Relaxed point defects in Ga2SSe (R3m)

Each is one defect in a periodic cell, named by the atoms that it adds and removes. Nearby atoms may have rearranged, and its site needn't be the most stable one. Unless it was free, the lattice is the bulk crystal's, which may come from another functional.

One Ga vacancy (Ga23S12Se12, charge -1), loosely relaxed in r2SCAN+rVV10:
47
Lattice="-7.3375 2.1182 -7.8849 -1.8344 -7.4136 -7.8849 -9.1719 1.0591 7.8849" pbc="T T T"
Ga -9.185 -5.026 -14.09
S -10.936 -4.187 -12.496
S -7.424 -4.231 -12.52
Se -9.198 -3.259 -9.196
Se -5.449 -3.345 -9.206
Se -7.301 -0.067 -9.244
Se -12.877 -3.182 -9.133
Se -3.397 -6.609 -8.365
Ga -9.109 -1.063 -8.116
Ga -11.019 -4.257 -7.954
Ga -7.338 -4.256 -7.976
Ga -12.824 -1.078 -7.907
Ga -14.614 -4.302 -7.844
Ga -3.662 -4.254 -7.83
Ga -9.201 -1.014 -5.697
Ga -5.465 -1.025 -5.694
Ga -10.996 -4.19 -5.516
Ga -7.334 -4.19 -5.53
Ga -12.806 -1.041 -5.464
Ga -14.631 -4.221 -5.442
Ga -3.705 -4.106 -5.424
S -7.328 0.28 -5.021
S -9.147 -3.091 -4.526
S -5.578 -3.06 -4.451
S -10.953 -0.001 -4.455
S -3.698 -0.008 -4.465
S -7.371 -6.265 -4.386
S -12.801 -3.157 -4.407
S -1.851 -3.107 -4.351
S -14.605 0.045 -4.388
Se -3.71 -2.111 -1.259
Se -12.781 1.046 -1.273
Se -10.99 -2.211 -1.204
Se -7.375 -2.183 -1.184
Se -9.163 1.002 -1.215
Se -5.486 1.003 -1.231
Se -9.452 -5.546 -0.486
Ga -14.697 -0.069 -0.24
Ga -11.008 -0.064 -0.035
Ga -7.325 -0.038 -0.004
Ga -9.181 -3.194 0.098
Ga -3.737 -0.062 0.072
Ga -11.011 0.014 2.411
Ga -7.325 0.037 2.438
Ga -9.155 -3.071 2.504
Ga -3.715 0.041 2.475
S -9.177 1.116 3.43

One Ga vacancy (Ga23S12Se12, charge -3), relaxed in r2SCAN+rVV10:
47
Lattice="-7.3375 2.1182 -7.8849 -1.8344 -7.4136 -7.8849 -9.1719 1.0591 7.8849" pbc="T T T"
Ga -9.214 -5.331 -15.094
S -11.083 -4.191 -12.313
S -7.252 -4.187 -12.331
Se -9.179 -3.183 -9.16
Se -3.631 -6.364 -9.117
Se -12.856 -3.172 -9.14
Se -5.494 -3.172 -9.147
Se -7.327 0.031 -9.134
Ga -11.01 -4.235 -7.977
Ga -7.33 -4.233 -7.976
Ga -3.689 -4.288 -7.931
Ga -14.714 -4.203 -7.915
Ga -9.1 -1.041 -7.949
Ga -5.56 -1.045 -7.935
Ga -3.696 -4.328 -5.494
Ga -14.724 -4.175 -5.481
Ga -11 -4.241 -5.548
Ga -7.326 -4.23 -5.532
Ga -12.802 -1.037 -5.518
Ga -9.07 -1.033 -5.506
Ga -5.6 -1.033 -5.496
S -7.376 -6.342 -4.516
S -12.788 -3.163 -4.505
S -9.182 -3.218 -4.518
S -5.508 -3.177 -4.507
S -1.841 -3.191 -4.509
S -14.636 0.041 -4.507
S -10.971 0.02 -4.525
S -3.684 -0.002 -4.511
S -7.342 -0.091 -4.428
Se -7.34 -2.137 -1.252
Se -9.191 1.044 -1.274
Se -5.503 1.054 -1.277
Se -9.237 -5.336 -1.165
Se -11.005 -2.135 -1.225
Se -3.649 -2.112 -1.231
Se -12.851 1.065 -1.226
Ga -5.488 -3.169 -0.061
Ga -11.023 -0.011 -0.059
Ga -7.333 -0.001 -0.093
Ga -3.616 0.048 -0.059
Ga -9.164 -3.23 -0.029
Ga -7.337 0.011 2.337
Ga -9.142 -3.252 2.405
Ga -11.042 -0.022 2.366
Ga -3.592 0.076 2.383
S -9.189 1.05 3.363

One Ga vacancy (Ga23S12Se12, charge -2, atomic moments summing to 0.7 μB), loosely relaxed in r2SCAN+rVV10:
47
Lattice="-7.3375 2.1182 -7.8849 -1.8344 -7.4136 -7.8849 -9.1719 1.0591 7.8849" pbc="T T T"
Ga -9.182 -5.313 -15.06
S -10.993 -4.242 -12.519
S -7.335 -4.238 -12.515
Se -12.842 -3.186 -9.169
Se -9.173 -3.189 -9.18
Se -5.51 -3.183 -9.194
Se -7.335 0.064 -8.957
Se -3.602 -6.394 -8.942
Ga -11.003 -4.232 -7.971
Ga -7.331 -4.236 -7.979
Ga -14.654 -4.23 -7.913
Ga -9.169 -1.087 -7.93
Ga -3.699 -4.269 -5.497
Ga -14.677 -4.19 -5.49
Ga -10.993 -4.241 -5.532
Ga -7.336 -4.236 -5.528
Ga -9.116 -1.067 -5.505
Ga -5.547 -1.069 -5.5
Ga -12.816 -1.045 -5.515
S -7.333 0.016 -4.637
S -7.376 -6.335 -4.476
S -12.786 -3.167 -4.482
S -9.175 -3.214 -4.485
S -5.527 -3.191 -4.472
S -1.83 -3.181 -4.489
S -14.639 0.045 -4.482
S -10.99 0.008 -4.509
S -3.668 0.006 -4.495
Se -11.006 -2.133 -1.255
Se -7.338 -2.124 -1.276
Se -12.844 1.062 -1.251
Se -9.183 1.054 -1.276
Se -5.515 1.057 -1.299
Se -3.664 -2.111 -1.241
Se -9.253 -5.343 -1.028
Ga -5.499 -3.183 -0.076
Ga -11.013 -0.009 -0.07
Ga -7.336 0.001 -0.09
Ga -12.87 -3.161 -0.041
Ga -9.16 -3.158 -0.023
Ga -14.674 -0.031 -0.043
Ga -3.698 0.025 -0.039
Ga -9.134 -3.205 2.4
Ga -11.033 -0.018 2.368
Ga -7.333 0.016 2.35
Ga -3.654 0.054 2.388
S -9.184 1.05 3.379

One Se vacancy (Ga24S12Se11, charge -2), loosely relaxed in r2SCAN+rVV10:
47
Lattice="-7.3375 2.1182 -7.8849 -1.8344 -7.4136 -7.8849 -9.1719 1.0591 7.8849" pbc="T T T"
Ga -9.201 -5.335 -13.395
S -11.05 -4.207 -12.315
S -7.334 -4.342 -12.236
Se -3.782 -6.287 -9.13
Se -12.756 -3.162 -9.134
Se -9.13 -3.103 -9.087
Se -5.506 -3.042 -9.112
Se -7.294 0.235 -9.052
Ga -7.303 -4.212 -7.957
Ga -10.974 -4.22 -7.927
Ga -14.768 -3.845 -7.911
Ga -9.101 -0.931 -7.912
Ga -14.66 -4.278 -5.486
Ga -11.018 -4.246 -5.5
Ga -7.33 -4.239 -5.521
Ga -3.668 -4.247 -5.535
Ga -12.84 -1.078 -5.526
Ga -5.516 -1.054 -5.452
Ga -9.145 -1.04 -5.473
S -7.393 -6.355 -4.479
S -9.17 -3.195 -4.483
S -5.504 -3.195 -4.467
S -1.796 -3.233 -4.539
S -14.712 -0.051 -4.54
S -11.01 0 -4.458
S -12.8 -3.166 -4.431
S -3.64 -0.079 -4.423
S -7.346 -0.044 -4.37
Se -7.432 -2.255 -1.19
Se -10.937 -2.186 -1.217
Se -3.64 -2.068 -1.219
Se -5.547 1.049 -1.225
Se -9.172 1.068 -1.242
Se -12.876 1.261 -1.145
Ga -10.894 -5.939 -0.059
Ga -9.131 -4.091 -0.091
Ga -5.499 -3.16 -0.082
Ga -12.834 -3.101 -0.09
Ga -7.385 -0.107 -0.091
Ga -11.028 -0.018 -0.091
Ga -3.686 0.041 -0.013
Ga -14.686 0.143 -0.002
Ga -9.174 -3.385 2.265
Ga -11.012 -0.045 2.35
Ga -7.369 -0.046 2.34
Ga -3.678 0.014 2.419
S -9.177 1.038 3.402

One Se vacancy (Ga24S12Se11, charge -4), loosely relaxed in r2SCAN+rVV10:
47
Lattice="-7.3375 2.1182 -7.8849 -1.8344 -7.4136 -7.8849 -9.1719 1.0591 7.8849" pbc="T T T"
Ga -9.358 -5.34 -13.425
S -7.488 -4.186 -12.335
S -11.101 -4.149 -12.184
Se -3.571 -6.39 -9.091
Se -9.102 -3.208 -9.086
Se -5.422 -3.24 -9.069
Se -7.299 -0.003 -9.127
Se -12.83 -3.182 -9.03
Ga -15.491 -3.76 -8.571
Ga -7.272 -4.257 -7.901
Ga -11.007 -4.213 -7.926
Ga -17.947 -4.071 -7.944
Ga -12.818 -1.086 -7.896
Ga -9.069 -1.043 -7.911
Ga -15.036 -4.027 -6.012
Ga -5.51 -1.022 -5.56
Ga -11.061 -4.235 -5.514
Ga -7.356 -4.228 -5.475
Ga -9.102 -1.058 -5.476
Ga -12.848 -1.042 -5.472
Ga -3.675 -4.231 -5.438
S -3.708 0.13 -4.653
S -12.973 -3.216 -4.644
S -5.53 -3.141 -4.487
S -10.947 -0.008 -4.453
S -7.351 -6.323 -4.408
S -9.203 -3.208 -4.447
S -7.299 -0.101 -4.364
S -1.982 -3.085 -4.32
S -14.599 0.035 -4.334
Se -12.729 0.914 -1.303
Se -10.827 -2.328 -1.193
Se -7.305 -2.125 -1.16
Se -3.611 -2.1 -1.159
Se -9.114 1.022 -1.159
Se -5.438 1.024 -1.141
Ga -10.983 -0.144 -0.074
Ga -14.591 0.032 -0.115
Ga -12.727 -3.232 -0.007
Ga -7.289 -0.052 0.031
Ga -3.511 0.002 0.036
Ga -8.989 -3.614 0.065
Ga -9.255 -3.055 2.429
Ga -11.084 -0.01 2.36
Ga -7.334 -0.029 2.461
Ga -3.624 0.033 2.464
S -9.211 1.048 3.415

One Se vacancy (Ga24S12Se11, charge -3, atomic moments summing to 0.5 μB), loosely relaxed in r2SCAN+rVV10:
47
Lattice="-7.3375 2.1182 -7.8849 -1.8344 -7.4136 -7.8849 -9.1719 1.0591 7.8849" pbc="T T T"
Ga -9.293 -5.335 -13.431
S -7.469 -4.188 -12.289
S -11.075 -4.193 -12.243
Se -3.486 -6.424 -9.073
Se -12.971 -3.197 -9.053
Se -9.162 -3.208 -9.104
Se -5.389 -3.243 -9.103
Se -7.316 -0.102 -9.143
Ga -15.467 -3.722 -8.104
Ga -17.941 -4.279 -7.975
Ga -11.093 -4.2 -7.949
Ga -7.283 -4.229 -7.941
Ga -9.134 -1.067 -7.909
Ga -14.898 -4.106 -5.715
Ga -11.068 -4.243 -5.525
Ga -7.351 -4.219 -5.506
Ga -3.675 -4.246 -5.456
Ga -9.153 -1.069 -5.477
Ga -5.522 -1.05 -5.541
Ga -12.859 -1.045 -5.513
S -12.934 -3.187 -4.564
S -3.705 0.086 -4.577
S -7.356 -6.321 -4.455
S -9.206 -3.216 -4.468
S -5.521 -3.162 -4.474
S -10.991 -0.011 -4.45
S -1.928 -3.109 -4.388
S -7.325 -0.077 -4.401
S -14.631 0.032 -4.393
Se -10.824 -2.298 -1.182
Se -3.62 -2.109 -1.218
Se -7.276 -2.049 -1.229
Se -12.804 1.093 -1.227
Se -9.152 1.056 -1.209
Se -5.41 1.051 -1.188
Ga -5.484 -3.196 -0.061
Ga -11.015 -0.075 -0.094
Ga -14.59 -0.008 -0.097
Ga -8.879 -3.459 0.011
Ga -12.713 -3.248 -0.012
Ga -7.297 0.022 -0.019
Ga -3.514 -0.011 -0.001
Ga -11.056 0.004 2.349
Ga -9.222 -3.104 2.409
Ga -7.341 -0.014 2.416
Ga -3.648 0.01 2.434
S -9.193 1.048 3.417

One S vacancy (Ga24S11Se12, charge +2), relaxed in r2SCAN+rVV10:
47
Lattice="-7.3375 2.1182 -7.8849 -1.8344 -7.4136 -7.8849 -9.1719 1.0591 7.8849" pbc="T T T"
S -11.03 -4.252 -12.305
Se -3.698 -6.357 -9.12
Se -12.815 -3.17 -9.125
Se -9.153 -3.179 -9.128
Se -5.514 -3.184 -9.116
Se -7.351 -0.024 -9.123
Ga -14.675 -4.226 -8.034
Ga -10.974 -4.236 -7.929
Ga -7.34 -4.235 -7.895
Ga -9.188 -1.075 -7.914
Ga -14.344 -4.409 -5.621
Ga -7.707 1.911 -5.623
Ga -10.939 -4.239 -5.485
Ga -7.313 -4.222 -5.459
Ga -3.677 -4.239 -5.494
Ga -12.849 -1.062 -5.494
Ga -9.232 -1.113 -5.471
Ga -5.507 -1.062 -5.496
S -7.346 -6.335 -4.4
S -12.824 -3.19 -4.428
S -9.155 -3.189 -4.397
S -5.476 -3.159 -4.424
S -1.816 -3.177 -4.428
S -14.675 0.019 -4.413
S -11.038 -0.017 -4.424
S -7.367 -0.006 -4.431
S -3.66 0.018 -4.425
Se -9.18 -5.297 -1.269
Se -11.032 -2.112 -1.242
Se -7.314 -2.098 -1.249
Se -3.67 -2.119 -1.224
Se -12.852 1.041 -1.236
Se -9.174 1.054 -1.225
Se -5.5 1.07 -1.227
Ga -9.166 -3.166 -0.16
Ga -12.857 -3.179 -0.041
Ga -5.497 -3.169 -0.04
Ga -14.688 -0.013 -0.041
Ga -11 0.01 -0.031
Ga -7.329 0.022 -0.031
Ga -3.692 -0.006 -0.02
Ga -9.148 -2.784 2.254
Ga -10.969 0.023 2.415
Ga -3.743 -0.021 2.421
Ga -7.32 0.055 2.412
S -9.157 1.076 3.474
Ga -9.175 1.057 7.744

One S vacancy (Ga24S11Se12, charge -2), loosely relaxed in r2SCAN+rVV10:
47
Lattice="-7.3375 2.1182 -7.8849 -1.8344 -7.4136 -7.8849 -9.1719 1.0591 7.8849" pbc="T T T"
Ga -8.847 -5.437 -13.335
S -10.865 -4.302 -12.405
Se -3.689 -6.37 -9.19
Se -7.319 -0.04 -9.161
Se -9.205 -3.21 -9.127
Se -5.504 -3.184 -9.14
Se -12.928 -3.198 -9.002
Ga -9.157 -1.065 -7.966
Ga -11.045 -4.24 -7.878
Ga -7.336 -4.233 -7.943
Ga -5.517 -1.079 -7.884
Ga -14.854 -4.135 -7.73
Ga -7.302 -4.254 -5.511
Ga -3.55 -4.316 -5.533
Ga -16.235 -1.157 -5.495
Ga -12.799 -1.061 -5.458
Ga -9.14 -1.107 -5.533
Ga -5.418 -1.133 -5.451
Ga -11.107 -4.213 -5.448
Ga -15.602 -3.575 -5.439
S -7.272 -6.347 -4.499
S -5.429 -3.289 -4.493
S -1.714 -3.297 -4.504
S -9.166 -3.218 -4.495
S -12.91 -3.138 -4.486
S -7.326 -0.162 -4.478
S -10.932 0.021 -4.499
S -14.568 0.134 -4.472
S -3.675 -0.084 -4.44
Se -9.252 -5.246 -1.287
Se -11.042 -2.058 -1.295
Se -7.311 -2.099 -1.279
Se -3.674 -2.142 -1.259
Se -5.512 1.064 -1.269
Se -9.212 1.066 -1.223
Se -12.864 1.136 -1.097
Ga -12.815 -3.201 -0.091
Ga -9.194 -3.109 -0.054
Ga -7.348 0.012 -0.073
Ga -3.659 0 -0.089
Ga -5.511 -3.156 -0.007
Ga -11.027 -0.003 0.018
Ga -0.04 -0.028 -0.021
Ga -11.041 -0.047 2.448
Ga -3.561 0.009 2.351
Ga -7.307 0.06 2.358
S -9.173 1.053 3.405

One S vacancy (Ga24S11Se12, charge -4), loosely relaxed in r2SCAN+rVV10:
47
Lattice="-7.3375 2.1182 -7.8849 -1.8344 -7.4136 -7.8849 -9.1719 1.0591 7.8849" pbc="T T T"
Ga -8.857 -5.014 -13.302
S -11.069 -4.162 -12.405
Se -12.809 -3.131 -9.256
Se -7.343 -0.043 -9.302
Se -3.68 -6.324 -9.197
Se -9.194 -3.201 -9.211
Se -5.491 -3.198 -9.196
Ga -9.152 -1.039 -8.058
Ga -11.057 -4.232 -8.005
Ga -7.342 -4.237 -8.02
Ga -14.564 -4.361 -7.942
Ga -3.695 -4.249 -7.896
Ga -12.815 -1.079 -7.918
Ga -7.369 2.043 -7.885
Ga -11.048 -4.189 -5.573
Ga -7.341 -4.165 -5.588
Ga -9.11 -0.981 -5.618
Ga -5.513 -0.936 -5.585
Ga -3.711 -4.141 -5.465
Ga -14.898 -3.912 -5.516
Ga -12.793 -0.997 -5.496
S -9.169 -3.135 -4.593
S -10.905 0.078 -4.559
S -7.343 0.052 -4.565
S -7.322 -6.243 -4.528
S -12.749 -3.11 -4.496
S -5.603 -3.055 -4.535
Ga -16.428 -2.093 -4.506
S -14.554 0.098 -4.542
S -3.762 0.143 -4.511
S -2.041 -3.011 -4.444
Se -12.78 0.926 -1.405
Se -3.699 -2.091 -1.303
Se -9.198 1.021 -1.263
Se -5.549 1.034 -1.301
Se -9.139 -5.396 -1.214
Se -10.859 -2.266 -0.94
Se -7.5 -2.248 -0.922
Ga -14.668 0.032 -0.167
Ga -3.649 0.033 -0.115
Ga -11.031 -0.043 -0.014
Ga -7.365 -0.012 -0.022
Ga -9.179 -3.626 0.678
Ga -3.638 0.097 2.321
Ga -7.317 0.035 2.391
Ga -11.134 0.067 2.41
S -9.199 1.117 3.351

One S vacancy (Ga24S11Se12, charge -3, atomic moments summing to 0.6 μB), loosely relaxed in r2SCAN+rVV10:
47
Lattice="-7.3375 2.1182 -7.8849 -1.8344 -7.4136 -7.8849 -9.1719 1.0591 7.8849" pbc="T T T"
Ga -9.056 -4.997 -13.314
S -11.118 -4.146 -12.372
Se -7.347 -0.016 -9.262
Se -3.704 -6.311 -9.186
Se -9.173 -3.19 -9.197
Se -5.499 -3.18 -9.169
Se -12.815 -3.149 -9.197
Ga -11.018 -4.234 -7.986
Ga -7.339 -4.234 -7.983
Ga -9.149 -1.037 -8.023
Ga -14.604 -4.332 -7.942
Ga -3.699 -4.238 -7.888
Ga -12.825 -1.078 -7.891
Ga -7.405 2.07 -7.894
Ga -10.975 -4.213 -5.554
Ga -7.334 -4.174 -5.551
Ga -9.114 -0.972 -5.582
Ga -5.518 -0.909 -5.563
Ga -3.703 -4.119 -5.453
Ga -14.698 -3.962 -5.504
Ga -12.816 -1.006 -5.467
Ga -16.402 -2.202 -5.071
S -7.341 -6.276 -4.509
S -12.696 -3.137 -4.479
S -9.146 -3.122 -4.545
S -5.586 -3.036 -4.515
S -14.634 0 -4.514
S -10.929 0.066 -4.526
S -7.345 0.107 -4.539
S -3.739 0.168 -4.501
S -1.982 -3.057 -4.438
Se -12.784 0.958 -1.356
Se -3.7 -2.101 -1.27
Se -5.558 1.041 -1.271
Se -9.163 -5.406 -1.241
Se -9.187 1.02 -1.233
Se -10.892 -2.23 -1.009
Se -7.453 -2.219 -1.016
Ga -14.676 0.045 -0.136
Ga -3.666 0.029 -0.095
Ga -11.023 -0.026 0.01
Ga -7.36 -0.021 0.009
Ga -9.168 -3.49 0.404
Ga -3.67 0.075 2.336
Ga -11.098 0.038 2.438
Ga -7.338 -0.037 2.43
S -9.185 1.097 3.384

One interstitial Ga atom (Ga25S12Se12, charge +1), relaxed in r2SCAN+rVV10:
49
Lattice="-7.3375 2.1182 -7.8849 -1.8344 -7.4136 -7.8849 -9.1719 1.0591 7.8849" pbc="T T T"
Ga -9.146 -5.298 -13.311
S -10.988 -4.216 -12.337
S -7.313 -4.231 -12.286
Se -9.184 -3.165 -9.179
Se -5.405 -3.128 -9.197
Se -7.319 0.019 -9.151
Se -3.643 -6.364 -9.127
Se -12.793 -3.169 -8.999
Ga -7.28 -4.214 -8.153
Ga -9.142 -1.051 -7.966
Ga -10.912 -4.281 -7.885
Ga -14.643 -4.253 -7.83
Ga -12.753 -1.019 -7.826
Ga -7.399 2.072 -7.85
Ga -7.286 -4.244 -5.76
Ga -11.002 -4.272 -5.465
Ga -3.579 -4.247 -5.532
Ga -9.129 -1.004 -5.532
Ga -5.468 -0.998 -5.533
Ga -14.642 -4.232 -5.41
Ga -12.783 -1.035 -5.413
S -7.273 -6.308 -4.553
S -9.09 -3.19 -4.586
S -5.487 -3.181 -4.608
S -12.79 -3.169 -4.414
S -1.826 -3.156 -4.415
S -14.635 0.043 -4.425
S -10.934 0.023 -4.425
S -7.302 -0.014 -4.434
S -3.648 -0.012 -4.422
Ga -7.302 -4.136 -2.768
Se -3.656 -2.12 -1.254
Se -5.498 1.027 -1.299
Se -9.154 1.073 -1.261
Se -10.94 -2.101 -1.235
Se -12.789 1.099 -1.227
Se -9.192 -5.305 -1.078
Se -7.297 -2.04 -1.054
Ga -12.787 -3.17 -0.079
Ga -14.644 0.034 -0.08
Ga -3.658 0.007 -0.073
Ga -10.965 0.02 -0.021
Ga -7.335 0.16 0.031
Ga -9.176 -3.138 0.066
Ga -10.975 0.015 2.425
Ga -7.357 0.045 2.443
Ga -3.599 -0.017 2.358
Ga -9.149 -3.158 2.482
S -9.164 1.074 3.521

One interstitial Ga atom (Ga25S12Se12, charge +3), loosely relaxed in r2SCAN+rVV10:
49
Lattice="-7.3375 2.1182 -7.8849 -1.8344 -7.4136 -7.8849 -9.1719 1.0591 7.8849" pbc="T T T"
Ga -9.185 -5.301 -13.376
S -10.988 -4.192 -12.318
S -7.332 -4.231 -12.332
Se -3.676 -6.407 -9.2
Se -5.533 -3.2 -9.209
Se -7.379 0.021 -9.207
Se -12.848 -3.188 -9.096
Se -9.179 -3.18 -9.13
Ga -7.325 -4.231 -7.965
Ga -14.672 -4.299 -7.933
Ga -11 -4.237 -7.902
Ga -13.027 -1.168 -7.802
Ga -8.98 -1.152 -7.847
Ga -3.661 -4.344 -5.689
Ga -5.597 -0.999 -5.693
Ga -7.477 -4.312 -5.494
Ga -11.012 -4.236 -5.468
Ga -14.642 -4.121 -5.474
Ga -12.844 -1.059 -5.384
Ga -9.13 -1.082 -5.422
S -5.413 -3.121 -4.576
S -1.943 -3.119 -4.542
S -3.671 -0.13 -4.548
S -10.975 0.012 -4.465
S -7.362 -6.348 -4.396
S -12.829 -3.187 -4.378
S -9.18 -3.199 -4.39
S -14.676 0.017 -4.371
S -7.289 -0.001 -4.435
Ga -3.687 -2.127 -3.259
Se -10.983 -2.125 -1.334
Se -12.832 1.074 -1.336
Se -9.109 1.092 -1.283
Se -9.173 -5.3 -1.156
Se -7.341 -2.125 -1.219
Se -5.504 1.045 -1.238
Se -3.686 -2.138 -0.877
Ga -12.833 -3.186 -0.219
Ga -14.681 0.008 -0.224
Ga -10.974 0.017 -0.208
Ga -9.217 -3.146 -0.051
Ga -7.337 0.001 -0.018
Ga -0.032 -0.017 -0.04
Ga -3.657 0.193 0.042
Ga -10.906 0.053 2.206
Ga -9.052 -3.202 2.413
Ga -7.341 -0.007 2.417
Ga -3.669 0.04 2.468
S -9.193 1.046 3.432

One interstitial Ga atom (Ga25S12Se12, charge -1), relaxed in r2SCAN+rVV10:
49
Lattice="-7.3375 2.1182 -7.8849 -1.8344 -7.4136 -7.8849 -9.1719 1.0591 7.8849" pbc="T T T"
Ga -9.166 -5.309 -13.327
S -7.302 -4.24 -12.359
S -10.999 -4.399 -12.202
Se -12.814 -3.156 -9.133
Se -5.492 -3.171 -9.146
Se -9.119 -3.129 -9.093
Se -7.269 0.031 -9.061
Se -3.594 -6.227 -8.995
Ga -14.648 -4.254 -7.97
Ga -10.968 -4.196 -7.924
Ga -7.287 -4.211 -7.896
Ga -12.857 -1.071 -7.885
Ga -9.118 -1.021 -7.894
Ga -14.676 -4.26 -5.547
Ga -10.978 -4.247 -5.497
Ga -7.34 -4.247 -5.463
Ga -12.891 -1.107 -5.468
Ga -5.657 -1.091 -5.469
Ga -9.184 -1.032 -5.471
Ga -3.782 -4.421 -5.403
S -3.752 -0.037 -4.588
S -7.284 -6.373 -4.454
S -1.883 -3.276 -4.519
S -12.851 -3.23 -4.467
S -9.161 -3.137 -4.469
S -14.711 -0.003 -4.481
S -11.062 -0.049 -4.457
S -5.553 -3.189 -4.399
S -7.418 0.031 -4.381
Se -10.971 -2.109 -1.328
Se -12.81 1.073 -1.31
Se -8.994 1.16 -1.327
Se -9.136 -5.274 -1.236
Se -7.31 -2.108 -1.223
Se -3.668 -2.104 -1.162
Se -5.423 1.076 -1.209
Ga -10.807 0.098 -0.153
Ga -9.185 -3.144 -0.072
Ga -10.95 -6.307 0.009
Ga -14.514 -0.059 0.016
Ga -7.273 0.023 -0.033
Ga -3.587 0.053 0.007
Ga -12.813 -2.827 0.13
Ga -12.017 -0.65 1.742
Ga -9.201 -3.193 2.353
Ga -7.317 0.021 2.394
Ga -3.638 -0.04 2.431
S -8.978 1.165 3.439
Ga -10.875 0.135 4.842

One interstitial Ga atom (Ga25S12Se12, charge -3), loosely relaxed in r2SCAN+rVV10:
49
Lattice="-7.3375 2.1182 -7.8849 -1.8344 -7.4136 -7.8849 -9.1719 1.0591 7.8849" pbc="T T T"
Ga -9.199 -5.289 -13.493
S -7.366 -4.304 -12.41
S -11.048 -4.377 -12.301
Se -7.421 -0.007 -9.441
Se -3.722 -6.414 -9.183
Se -12.848 -3.132 -9.157
Se -9.086 -3.134 -9.19
Se -5.441 -3.125 -9.024
Ga -14.732 -4.193 -7.98
Ga -10.933 -4.169 -8.009
Ga -9.124 -1.013 -8.015
Ga -5.707 -0.932 -8.001
Ga -7.268 -4.173 -7.918
Ga -14.632 -4.331 -5.574
Ga -11.104 -4.309 -5.598
Ga -5.484 -1.093 -5.562
Ga -7.399 -4.214 -5.489
Ga -12.883 -1.068 -5.515
Ga -9.119 -1.044 -5.547
Ga -3.758 -4.243 -5.382
S -7.334 -6.36 -4.477
S -12.868 -3.182 -4.519
S -9.235 -3.149 -4.518
S -14.671 -0.007 -4.454
S -11.015 -0.044 -4.526
S -7.366 -0.007 -4.456
S -5.649 -3.149 -4.383
S -3.753 0.002 -4.409
S -1.841 -3.321 -4.261
Se -9.183 -5.218 -1.308
Se -7.349 -2.057 -1.23
Se -3.716 -2.125 -1.248
Se -12.884 1.072 -1.221
Se -9.2 1.06 -1.216
Se -5.523 1.087 -1.191
Se -11.117 -2.179 -1.119
Ga -5.546 -3.158 -0.055
Ga -3.663 0.007 -0.056
Ga -9.197 -3.105 -0.012
Ga -7.382 0.048 -0.004
Ga -11.776 -4.017 0.495
Ga -12.705 -1.367 0.637
Ga -10.983 1.271 0.553
Ga -9.269 -3.253 2.401
Ga -7.364 -0.002 2.427
Ga -3.681 -0.032 2.375
Ga -11.079 -0.184 2.473
S -9.118 1.095 3.478
Ga -9.149 0.941 7.714

One interstitial Ga atom (Ga25S12Se12, charge -2, atomic moments summing to 0.6 μB), relaxed in r2SCAN+rVV10:
49
Lattice="-7.3375 2.1182 -7.8849 -1.8344 -7.4136 -7.8849 -9.1719 1.0591 7.8849" pbc="T T T"
Ga -9.233 -5.265 -13.478
S -7.389 -4.271 -12.411
S -11.062 -4.307 -12.314
Se -7.393 -0.041 -9.332
Se -3.725 -6.451 -9.23
Se -12.841 -3.151 -9.162
Se -9.089 -3.142 -9.179
Se -5.411 -3.146 -9.018
Ga -14.698 -4.208 -7.968
Ga -10.937 -4.189 -8.01
Ga -9.158 -1.036 -7.983
Ga -5.661 -0.991 -7.953
Ga -7.26 -4.183 -7.919
Ga -11.088 -4.31 -5.582
Ga -14.675 -4.292 -5.548
Ga -7.392 -4.22 -5.491
Ga -12.877 -1.072 -5.512
Ga -9.169 -1.058 -5.53
Ga -5.572 -1.05 -5.502
Ga -3.703 -4.194 -5.392
S -7.353 -6.36 -4.473
S -12.869 -3.197 -4.517
S -9.234 -3.168 -4.503
S -11.032 -0.025 -4.506
S -5.621 -3.148 -4.402
S -14.669 -0.016 -4.444
S -7.416 0.012 -4.443
S -3.786 0.019 -4.396
S -1.807 -3.246 -4.289
Se -9.17 -5.248 -1.281
Se -9.172 1.056 -1.259
Se -11.072 -2.179 -1.167
Se -7.335 -2.082 -1.239
Se -3.71 -2.131 -1.248
Se -12.888 1.062 -1.225
Se -5.528 1.083 -1.197
Ga -5.533 -3.174 -0.054
Ga -3.667 0.004 -0.063
Ga -9.176 -3.124 -0.024
Ga -7.375 0.025 -0.015
Ga -11.821 -3.997 0.409
Ga -10.965 1.185 0.456
Ga -12.613 -1.369 0.6
Ga -9.228 -3.21 2.399
Ga -7.371 -0.015 2.419
Ga -3.695 -0.013 2.374
Ga -11.132 -0.091 2.503
S -9.152 1.067 3.469
Ga -9.168 0.959 7.73

One interstitial Se atom (Ga24S12Se13, charge +2), loosely relaxed in r2SCAN+rVV10:
49
Lattice="-7.3375 2.1182 -7.8849 -1.8344 -7.4136 -7.8849 -9.1719 1.0591 7.8849" pbc="T T T"
Ga -9.267 -5.21 -13.41
S -7.42 -4.181 -12.356
S -11.045 -4.212 -12.21
Se -3.672 -6.774 -9.576
Se -12.868 -3.151 -9.105
Se -9.183 -3.166 -9.108
Se -7.301 -0.105 -9.067
Se -5.329 -3.277 -8.678
Ga -14.696 -4.185 -7.922
Ga -11.043 -4.207 -7.925
Ga -9.2 -1.061 -7.874
Ga -7.49 -4.293 -7.813
Se -4.153 -4.607 -7.072
Ga -14.807 -4.227 -5.49
Ga -10.967 -4.233 -5.502
Ga -12.876 -0.929 -5.465
Ga -7.378 -4.205 -5.374
Ga -9.236 -1.03 -5.449
Ga -5.601 -0.984 -5.323
Ga -3.793 -4.047 -4.806
S -12.892 -3.149 -4.453
S -7.346 -6.333 -4.41
S -9.233 -3.152 -4.394
S -14.741 0.015 -4.425
S -11.05 0.066 -4.42
S -7.442 0.112 -4.424
S -3.721 0.058 -4.412
S -1.808 -3.063 -4.283
S -5.717 -3.024 -4.159
Ga -12.611 -3.354 -2.067
Se -10.772 -1.932 -1.549
Se -9.202 -5.277 -1.243
Se -7.348 -2.109 -1.177
Se -3.687 -2.128 -1.194
Se -12.89 1.084 -1.206
Se -9.218 1.069 -1.168
Se -5.527 1.088 -1.215
Ga -9.247 -3.151 -0.06
Ga -3.652 0.066 -0.051
Ga -5.518 -3.167 -0.004
Ga -11.085 -0.003 -0.019
Ga -7.357 0.006 -0.005
Ga -14.633 0.145 0.147
Ga -9.254 -3.121 2.384
Ga -11.066 0.033 2.423
Ga -7.339 0.018 2.416
Ga -3.683 0.064 2.4
S -9.189 1.083 3.398
Ga -9.218 1.059 7.775
